Relaxed structures: Fm-3m MgS(100) on Ia-3 Lu2O3(100)

8 cells of MgS(100) on 1 of Lu2O3(100), with [010] along [001]; the film is strained by −1.2% and −1.2% in the plane and +0.9% along its normal. The learned potential PET-MAD placed the film on the substrate, for up to three pairs of terminations. DFT then relaxed up to 6 Å on each side of the interface, with the rest of the substrate held and the rest of the film rigid, and the same atoms of each slab alone.

The interface (64 Lu, 56 Mg, 96 O and 56 S atoms), relaxed in r2SCAN+rVV10:
272
Lattice="10.2395 0 0 0 10.2395 0 0 0 53.76" pbc="T T F"
O 6.517 3.846 6.774
O 8.832 6.405 6.771
Lu 7.676 5.127 7.914
Lu 5.659 2.553 8.007
Lu 9.704 7.688 8.01
Lu 2.559 0.004 8.4
O 3.798 1.747 8.795
O 1.325 8.504 8.795
O 6.686 1.093 9.083
O 9.054 3.707 9.067
O 6.299 6.54 9.065
O 8.674 9.147 9.081
O 1.27 1.055 9.574
O 6.228 3.75 9.613
O 9.127 6.491 9.611
O 3.849 9.192 9.575
Lu 7.818 2.479 10.306
Lu 7.538 7.766 10.304
Lu 5.226 0.359 10.416
Lu 10.132 9.886 10.416
Lu 2.593 2.447 10.501
Lu 9.99 4.841 10.532
Lu 5.369 5.402 10.532
Lu 2.527 7.798 10.501
O 9.189 1.201 11.497
O 3.978 3.891 11.452
O 1.143 6.353 11.451
O 6.17 9.043 11.498
O 1.203 3.571 11.748
O 3.92 6.671 11.747
O 3.575 1.12 11.78
O 1.545 9.122 11.78
O 6.389 1.565 11.928
O 8.62 3.979 11.862
O 6.742 6.266 11.86
O 8.974 8.679 11.927
Lu 2.561 5.123 12.639
Lu 7.679 0.001 12.709
Lu 4.814 2.562 13.019
Lu 9.9 2.554 13.027
Lu 0.304 7.681 13.019
Lu 5.458 7.688 13.026
Lu 2.559 0 13.373
Lu 7.678 5.121 13.414
O 1.23 1.562 14.161
O 6.349 3.558 14.161
O 9.01 6.682 14.161
O 3.89 8.678 14.161
O 8.678 1.11 14.281
O 3.558 4.01 14.281
O 1.562 6.229 14.281
O 6.682 9.13 14.281
O 4.01 1.23 14.614
O 9.13 3.89 14.614
O 6.229 6.349 14.614
O 1.11 9.01 14.614
Lu 0 0.339 15.612
Lu 2.56 2.56 15.612
Lu 7.68 2.56 15.612
Lu 5.12 4.78 15.612
Lu 0 5.459 15.612
Lu 2.56 7.68 15.612
Lu 7.68 7.68 15.612
Lu 5.12 9.9 15.612
O 6.229 1.23 16.61
O 1.11 3.89 16.61
O 4.01 6.349 16.61
O 9.13 9.01 16.61
O 1.562 1.11 16.942
O 6.682 4.01 16.942
O 8.678 6.229 16.942
O 3.558 9.13 16.942
O 9.01 1.562 17.062
O 3.89 3.558 17.062
O 1.23 6.682 17.062
O 6.349 8.678 17.062
Lu 7.68 0 17.832
Lu 2.56 5.12 17.832
Lu 0.339 2.56 18.172
Lu 5.459 2.56 18.172
Lu 4.78 7.68 18.172
Lu 9.9 7.68 18.172
Lu 2.56 0 18.511
Lu 7.68 5.12 18.511
O 3.89 1.562 19.281
O 9.01 3.558 19.281
O 6.349 6.682 19.281
O 1.23 8.678 19.281
O 6.682 1.11 19.401
O 1.562 4.01 19.401
O 3.558 6.229 19.401
O 8.678 9.13 19.401
O 1.11 1.23 19.733
O 6.229 3.89 19.733
O 9.13 6.349 19.733
O 4.01 9.01 19.733
Lu 5.12 0.339 20.731
Lu 2.56 2.56 20.731
Lu 7.68 2.56 20.731
Lu 0 4.78 20.731
Lu 5.12 5.459 20.731
Lu 2.56 7.68 20.731
Lu 7.68 7.68 20.731
Lu 0 9.9 20.731
O 9.13 1.23 21.729
O 4.01 3.89 21.729
O 1.11 6.349 21.729
O 6.229 9.01 21.729
O 3.558 1.11 22.061
O 8.678 4.01 22.061
O 6.682 6.229 22.061
O 1.562 9.13 22.061
O 6.349 1.562 22.182
O 1.23 3.558 22.182
O 3.89 6.682 22.182
O 9.01 8.678 22.182
Lu 7.679 0.001 22.933
Lu 2.556 5.121 22.895
Lu 4.774 2.545 23.293
Lu 9.925 2.561 23.3
Lu 0.344 7.691 23.303
Lu 5.435 7.684 23.304
Lu 2.554 10.238 23.627
Lu 7.691 5.131 23.699
O 1.244 1.554 24.383
O 3.497 3.975 24.428
O 3.867 8.685 24.391
O 8.689 1.113 24.51
O 1.612 6.254 24.451
O 6.663 9.139 24.518
O 6.331 3.582 24.553
O 9.046 6.675 24.595
O 4.046 1.202 24.814
O 1.061 9.032 24.82
O 9.101 3.885 24.872
O 6.284 6.375 24.866
Lu 4.887 4.848 25.712
Lu 7.719 2.409 25.79
Lu 0.247 5.403 25.77
Lu 7.651 7.861 25.811
Lu 0.054 0.336 25.891
Lu 2.65 2.475 25.933
Lu 5.038 9.9 25.886
Lu 2.46 7.761 25.958
O 6.41 1.052 26.725
O 1.119 3.77 26.75
O 4.001 6.467 26.69
O 8.933 9.213 26.773
O 3.966 3.659 27.116
O 1.538 1.111 27.169
O 1.223 6.538 27.206
O 3.576 9.11 27.193
O 8.964 1.708 27.426
O 6.393 8.549 27.45
Lu 7.644 0.055 28.008
Lu 2.64 5.072 28.096
Lu 0.55 2.463 28.334
Lu 4.624 7.746 28.315
O 3.945 6.111 29.338
O 1.704 3.754 29.388
S 6.807 0.893 30.65
S 4.205 8.772 31.031
S 1.535 0.948 31.064
S 9.212 3.503 31.069
S 6.783 6.133 31.141
S 9.258 8.687 31.064
Mg 4.133 1.015 31.204
Mg 1.697 3.649 31.246
Mg 4.127 5.998 31.192
S 4.275 3.454 31.301
Mg 6.728 3.56 31.275
Mg 9.297 6.1 31.33
Mg 1.59 8.671 31.281
Mg 9.262 0.973 31.386
S 1.524 6.207 31.35
Mg 6.746 8.649 31.361
Mg 1.609 1.005 33.754
S 4.191 0.954 33.804
S 9.25 0.981 33.847
S 1.597 3.533 33.828
Mg 4.181 3.539 33.797
S 6.76 3.509 33.838
Mg 9.299 3.555 33.766
Mg 1.6 6.131 33.822
S 4.183 6.127 33.818
Mg 6.718 6.098 33.761
Mg 4.157 8.659 33.781
S 6.727 8.704 33.836
Mg 9.298 8.654 33.766
Mg 6.709 0.993 33.933
S 9.254 6.111 33.877
S 1.607 8.719 33.851
S 1.608 0.992 36.447
Mg 4.168 0.992 36.447
S 6.728 0.992 36.447
Mg 9.287 0.992 36.447
Mg 1.608 3.551 36.447
S 4.168 3.551 36.447
Mg 6.728 3.551 36.447
S 9.287 3.551 36.447
S 1.608 6.111 36.447
Mg 4.168 6.111 36.447
S 6.728 6.111 36.447
Mg 9.287 6.111 36.447
Mg 1.608 8.671 36.447
S 4.168 8.671 36.447
Mg 6.728 8.671 36.447
S 9.287 8.671 36.447
Mg 1.608 0.992 39.06
S 4.168 0.992 39.06
Mg 6.728 0.992 39.06
S 9.287 0.992 39.06
S 1.608 3.551 39.06
Mg 4.168 3.551 39.06
S 6.728 3.551 39.06
Mg 9.287 3.551 39.06
Mg 1.608 6.111 39.06
S 4.168 6.111 39.06
Mg 6.728 6.111 39.06
S 9.287 6.111 39.06
S 1.608 8.671 39.06
Mg 4.168 8.671 39.06
S 6.728 8.671 39.06
Mg 9.287 8.671 39.06
S 1.608 0.992 41.674
Mg 4.168 0.992 41.674
S 6.728 0.992 41.674
Mg 9.287 0.992 41.674
Mg 1.608 3.551 41.674
S 4.168 3.551 41.674
Mg 6.728 3.551 41.674
S 9.287 3.551 41.674
S 1.608 6.111 41.674
Mg 4.168 6.111 41.674
S 6.728 6.111 41.674
Mg 9.287 6.111 41.674
Mg 1.608 8.671 41.674
S 4.168 8.671 41.674
Mg 6.728 8.671 41.674
S 9.287 8.671 41.674
Mg 1.608 0.99 44.339
S 4.168 0.989 44.255
Mg 6.728 0.99 44.339
S 9.287 0.989 44.255
S 1.608 3.549 44.255
S 6.727 3.549 44.255
Mg 4.168 3.55 44.339
Mg 9.287 3.55 44.339
Mg 1.608 6.11 44.339
S 4.168 6.109 44.255
Mg 6.728 6.11 44.339
S 9.287 6.109 44.255
S 1.608 8.669 44.255
Mg 4.168 8.67 44.339
S 6.727 8.669 44.255
Mg 9.287 8.67 44.339
Mg 4.166 0.99 46.776
Mg 9.286 0.99 46.776
Mg 1.606 3.55 46.776
Mg 6.726 3.55 46.776
Mg 4.166 6.11 46.776
Mg 9.286 6.11 46.776
Mg 1.606 8.67 46.776
Mg 6.726 8.67 46.776
S 1.607 0.989 46.965
S 6.727 0.989 46.965
S 4.167 3.549 46.965
S 9.287 3.549 46.965
S 1.607 6.108 46.965
S 6.727 6.108 46.965
S 4.167 8.668 46.965
S 9.287 8.668 46.965

The strained slab of Fm-3m MgS(100) alone (56 Mg and 56 S atoms), relaxed in r2SCAN+rVV10:
112
Lattice="10.2395 0 0 0 10.2395 0 0 0 30.24" pbc="T T F"
S 1.593 0.986 7.201
S 6.713 0.986 7.201
S 4.153 3.546 7.201
S 9.273 3.546 7.201
S 1.593 6.106 7.201
S 6.713 6.106 7.201
S 4.153 8.666 7.201
S 9.273 8.666 7.201
Mg 4.153 0.986 7.395
Mg 9.273 0.986 7.395
Mg 1.593 3.546 7.395
Mg 6.713 3.546 7.395
Mg 4.153 6.106 7.395
Mg 9.273 6.106 7.395
Mg 1.593 8.666 7.395
Mg 6.713 8.666 7.395
Mg 1.594 0.988 9.845
Mg 6.714 0.988 9.845
Mg 4.154 3.548 9.845
Mg 9.274 3.548 9.845
Mg 1.594 6.108 9.845
Mg 6.714 6.108 9.845
Mg 4.154 8.667 9.845
Mg 9.274 8.667 9.845
S 4.154 0.988 9.911
S 9.274 0.988 9.911
S 1.594 3.548 9.911
S 6.714 3.548 9.911
S 4.154 6.108 9.911
S 9.274 6.108 9.911
S 1.594 8.667 9.911
S 6.714 8.667 9.911
S 1.594 0.991 12.506
Mg 4.154 0.991 12.506
S 6.714 0.991 12.506
Mg 9.274 0.991 12.506
Mg 1.594 3.551 12.506
S 4.154 3.551 12.506
Mg 6.714 3.551 12.506
S 9.274 3.551 12.506
S 1.594 6.111 12.506
Mg 4.154 6.111 12.506
S 6.714 6.111 12.506
Mg 9.274 6.111 12.506
Mg 1.594 8.671 12.506
S 4.154 8.671 12.506
Mg 6.714 8.671 12.506
S 9.274 8.671 12.506
Mg 1.594 0.991 15.12
S 4.154 0.991 15.12
Mg 6.714 0.991 15.12
S 9.274 0.991 15.12
S 1.594 3.551 15.12
Mg 4.154 3.551 15.12
S 6.714 3.551 15.12
Mg 9.274 3.551 15.12
Mg 1.594 6.111 15.12
S 4.154 6.111 15.12
Mg 6.714 6.111 15.12
S 9.274 6.111 15.12
S 1.594 8.671 15.12
Mg 4.154 8.671 15.12
S 6.714 8.671 15.12
Mg 9.274 8.671 15.12
S 1.594 0.991 17.734
Mg 4.154 0.991 17.734
S 6.714 0.991 17.734
Mg 9.274 0.991 17.734
Mg 1.594 3.551 17.734
S 4.154 3.551 17.734
Mg 6.714 3.551 17.734
S 9.274 3.551 17.734
S 1.594 6.111 17.734
Mg 4.154 6.111 17.734
S 6.714 6.111 17.734
Mg 9.274 6.111 17.734
Mg 1.594 8.671 17.734
S 4.154 8.671 17.734
Mg 6.714 8.671 17.734
S 9.274 8.671 17.734
S 4.154 0.989 20.314
S 9.274 0.989 20.314
S 1.594 3.549 20.314
S 6.714 3.549 20.314
S 4.154 6.108 20.314
S 9.274 6.108 20.314
S 1.594 8.668 20.314
S 6.714 8.668 20.314
Mg 1.594 0.99 20.398
Mg 6.714 0.99 20.398
Mg 4.154 3.55 20.398
Mg 9.274 3.55 20.398
Mg 1.594 6.11 20.398
Mg 6.714 6.11 20.398
Mg 4.154 8.669 20.398
Mg 9.274 8.669 20.398
Mg 4.153 0.99 22.836
Mg 9.273 0.99 22.836
Mg 1.593 3.55 22.836
Mg 6.713 3.55 22.836
Mg 4.153 6.109 22.836
Mg 9.273 6.109 22.836
Mg 1.593 8.669 22.836
Mg 6.713 8.669 22.836
S 1.594 0.988 23.024
S 6.714 0.988 23.024
S 4.154 3.548 23.024
S 9.274 3.548 23.024
S 1.594 6.108 23.024
S 6.714 6.108 23.024
S 4.154 8.668 23.024
S 9.274 8.668 23.024

The interface (64 Lu, 56 Mg, 96 O and 56 S atoms), relaxed in r2SCAN+rVV10:
272
Lattice="10.2395 0 0 0 10.2395 0 0 0 53.76" pbc="T T F"
O 8.641 6.395 6.881
Lu 4.771 7.437 8.087
Lu 9.754 7.615 8.088
Lu 7.916 5.096 8.338
Lu 2.535 0.127 8.424
O 1.357 8.552 8.819
O 6.37 6.756 9.037
O 3.85 1.578 9.057
O 9.248 3.618 9.096
O 3.634 6.191 9.145
O 4.071 9.027 9.181
O 8.786 9.011 9.171
O 6.956 0.855 9.309
O 6.459 3.995 9.526
O 1.242 1.13 9.618
O 9.104 6.34 9.653
Lu 5.287 0.431 10.312
Lu 7.758 2.461 10.271
Lu 5.215 5.334 10.5
Lu 2.547 7.615 10.486
Lu 7.63 7.798 10.526
Lu 10.178 9.929 10.491
Lu 2.668 2.428 10.583
Lu 10.121 4.731 10.637
O 4.031 3.875 11.544
O 1.131 6.339 11.492
O 6.14 9.032 11.539
O 9.194 1.216 11.576
O 1.57 9.105 11.799
O 3.576 1.097 11.874
O 6.373 1.624 11.946
O 1.256 3.55 11.869
O 8.688 4.011 11.92
O 6.685 6.244 11.859
O 3.877 6.683 11.961
O 8.98 8.693 12.01
Lu 7.64 0.053 12.741
Lu 2.584 5.116 12.752
Lu 4.822 2.536 13.092
Lu 9.899 2.548 13.099
Lu 0.331 7.689 13.083
Lu 5.445 7.681 13.082
Lu 7.667 5.125 13.438
Lu 2.564 10.225 13.419
O 1.23 1.562 14.224
O 6.349 3.558 14.224
O 9.01 6.682 14.224
O 3.89 8.678 14.224
O 8.678 1.11 14.344
O 3.558 4.01 14.344
O 1.562 6.229 14.344
O 6.682 9.13 14.344
O 4.01 1.23 14.677
O 9.13 3.89 14.677
O 6.229 6.349 14.677
O 1.11 9.01 14.677
Lu 0 0.339 15.675
Lu 2.56 2.56 15.675
Lu 7.68 2.56 15.675
Lu 5.12 4.78 15.675
Lu 0 5.459 15.675
Lu 2.56 7.68 15.675
Lu 7.68 7.68 15.675
Lu 5.12 9.9 15.675
O 6.229 1.23 16.672
O 1.11 3.89 16.672
O 4.01 6.349 16.672
O 9.13 9.01 16.672
O 1.562 1.11 17.005
O 6.682 4.01 17.005
O 8.678 6.229 17.005
O 3.558 9.13 17.005
O 9.01 1.562 17.125
O 3.89 3.558 17.125
O 1.23 6.682 17.125
O 6.349 8.678 17.125
Lu 7.68 0 17.895
Lu 2.56 5.12 17.895
Lu 0.339 2.56 18.235
Lu 5.459 2.56 18.235
Lu 4.78 7.68 18.235
Lu 9.9 7.68 18.235
Lu 2.56 0 18.574
Lu 7.68 5.12 18.574
O 3.89 1.562 19.344
O 9.01 3.558 19.344
O 6.349 6.682 19.344
O 1.23 8.678 19.344
O 6.682 1.11 19.464
O 1.562 4.01 19.464
O 3.558 6.229 19.464
O 8.678 9.13 19.464
O 1.11 1.23 19.797
O 6.229 3.89 19.797
O 9.13 6.349 19.797
O 4.01 9.01 19.797
Lu 5.12 0.339 20.794
Lu 2.56 2.56 20.794
Lu 7.68 2.56 20.794
Lu 0 4.78 20.794
Lu 5.12 5.459 20.794
Lu 2.56 7.68 20.794
Lu 7.68 7.68 20.794
Lu 0 9.9 20.794
O 9.13 1.23 21.792
O 4.01 3.89 21.792
O 1.11 6.349 21.792
O 6.229 9.01 21.792
O 3.558 1.11 22.125
O 8.678 4.01 22.125
O 6.682 6.229 22.125
O 1.562 9.13 22.125
O 6.349 1.562 22.245
O 1.23 3.558 22.245
O 3.89 6.682 22.245
O 9.01 8.678 22.245
Lu 7.668 0.005 23.009
Lu 2.58 5.106 23.027
Lu 4.74 2.561 23.343
Lu 0.342 7.676 23.326
Lu 9.941 2.551 23.366
Lu 5.431 7.695 23.352
Lu 7.683 5.189 23.699
Lu 2.619 10.189 23.711
O 6.333 3.618 24.351
O 1.283 1.506 24.463
O 1.583 6.261 24.507
O 3.908 8.629 24.479
O 8.694 1.129 24.638
O 3.516 3.944 24.628
O 8.986 6.726 24.63
O 6.664 9.151 24.571
O 1.083 8.96 24.819
O 4.103 1.239 24.874
O 9.104 3.889 24.946
O 6.21 6.383 24.912
Lu 7.536 2.642 25.685
Lu 0.079 0.204 25.824
Lu 0.172 5.511 25.781
Lu 4.996 4.895 25.909
Lu 7.529 7.858 25.905
Lu 4.957 9.877 26.037
Lu 2.583 2.336 26.067
Lu 2.521 7.802 26.099
O 1.217 3.909 26.709
O 8.89 9.285 26.85
O 3.795 6.261 26.893
O 3.102 9.668 26.855
O 6.291 1.248 26.964
O 6.69 4.104 27.051
O 1.095 6.649 27.249
O 0.95 1.367 27.297
O 6.299 8.743 27.395
O 3.94 3.41 27.512
Lu 2.363 5.127 28.026
Lu 7.6 10.164 28.114
Lu 5.794 2.782 28.261
Lu 10.226 2.839 28.296
O 8.218 2.053 28.706
O 0.76 4.455 29.244
Mg 8.205 2.13 30.718
S 8.131 9.723 30.815
S 5.588 2.108 30.901
S 3.234 4.728 30.944
S 0.523 1.984 30.967
S 8.121 4.697 31.006
Mg 0.483 4.787 31.048
S 5.638 7.268 31.048
S 3.102 9.819 31.015
Mg 3.024 2.138 31.116
Mg 8.207 7.199 31.138
S 0.535 7.306 31.051
Mg 0.566 9.759 31.115
Mg 3.093 7.296 31.181
Mg 5.577 9.739 31.197
Mg 5.672 4.8 31.295
Mg 0.488 2.123 33.606
S 8.184 2.107 33.585
S 0.533 4.674 33.621
Mg 3.083 4.7 33.624
Mg 8.213 4.66 33.596
Mg 0.522 7.256 33.619
Mg 5.65 7.26 33.642
Mg 3.069 9.822 33.611
S 3.086 2.148 33.651
Mg 5.658 2.133 33.672
S 5.643 4.675 33.742
S 3.09 7.252 33.704
S 8.201 7.263 33.68
S 0.502 9.819 33.681
S 5.654 9.834 33.687
Mg 8.204 9.823 33.659
S 0.529 2.132 36.276
Mg 3.089 2.132 36.276
S 5.649 2.132 36.276
Mg 8.209 2.132 36.276
Mg 0.529 4.691 36.276
S 3.089 4.691 36.276
Mg 5.649 4.691 36.276
S 8.209 4.691 36.276
S 0.529 7.251 36.276
Mg 3.089 7.251 36.276
S 5.649 7.251 36.276
Mg 8.209 7.251 36.276
Mg 0.529 9.811 36.276
S 3.089 9.811 36.276
Mg 5.649 9.811 36.276
S 8.209 9.811 36.276
Mg 0.529 2.132 38.89
S 3.089 2.132 38.89
Mg 5.649 2.132 38.89
S 8.209 2.132 38.89
S 0.529 4.691 38.89
Mg 3.089 4.691 38.89
S 5.649 4.691 38.89
Mg 8.209 4.691 38.89
Mg 0.529 7.251 38.89
S 3.089 7.251 38.89
Mg 5.649 7.251 38.89
S 8.209 7.251 38.89
S 0.529 9.811 38.89
Mg 3.089 9.811 38.89
S 5.649 9.811 38.89
Mg 8.209 9.811 38.89
S 0.529 2.132 41.504
Mg 3.089 2.132 41.504
S 5.649 2.132 41.504
Mg 8.209 2.132 41.504
Mg 0.529 4.691 41.504
S 3.089 4.691 41.504
Mg 5.649 4.691 41.504
S 8.209 4.691 41.504
S 0.529 7.251 41.504
Mg 3.089 7.251 41.504
S 5.649 7.251 41.504
Mg 8.209 7.251 41.504
Mg 0.529 9.811 41.504
S 3.089 9.811 41.504
Mg 5.649 9.811 41.504
S 8.209 9.811 41.504
S 3.089 2.129 44.085
S 8.208 2.129 44.085
S 0.529 4.689 44.085
S 5.649 4.689 44.085
S 3.089 7.249 44.085
S 8.208 7.249 44.085
S 0.529 9.809 44.085
S 5.649 9.809 44.085
Mg 0.529 2.13 44.169
Mg 5.649 2.13 44.169
Mg 3.089 4.69 44.169
Mg 8.209 4.69 44.169
Mg 0.529 7.25 44.169
Mg 5.649 7.25 44.169
Mg 3.089 9.81 44.169
Mg 8.209 9.81 44.169
Mg 3.087 2.13 46.606
Mg 8.207 2.13 46.606
Mg 0.528 4.69 46.606
Mg 5.647 4.69 46.606
Mg 3.087 7.25 46.606
Mg 8.207 7.25 46.606
Mg 0.528 9.81 46.606
Mg 5.647 9.81 46.606
S 0.529 2.129 46.795
S 5.648 2.129 46.795
S 3.088 4.689 46.795
S 8.208 4.689 46.795
S 0.529 7.248 46.795
S 5.648 7.248 46.795
S 3.088 9.808 46.795
S 8.208 9.808 46.795
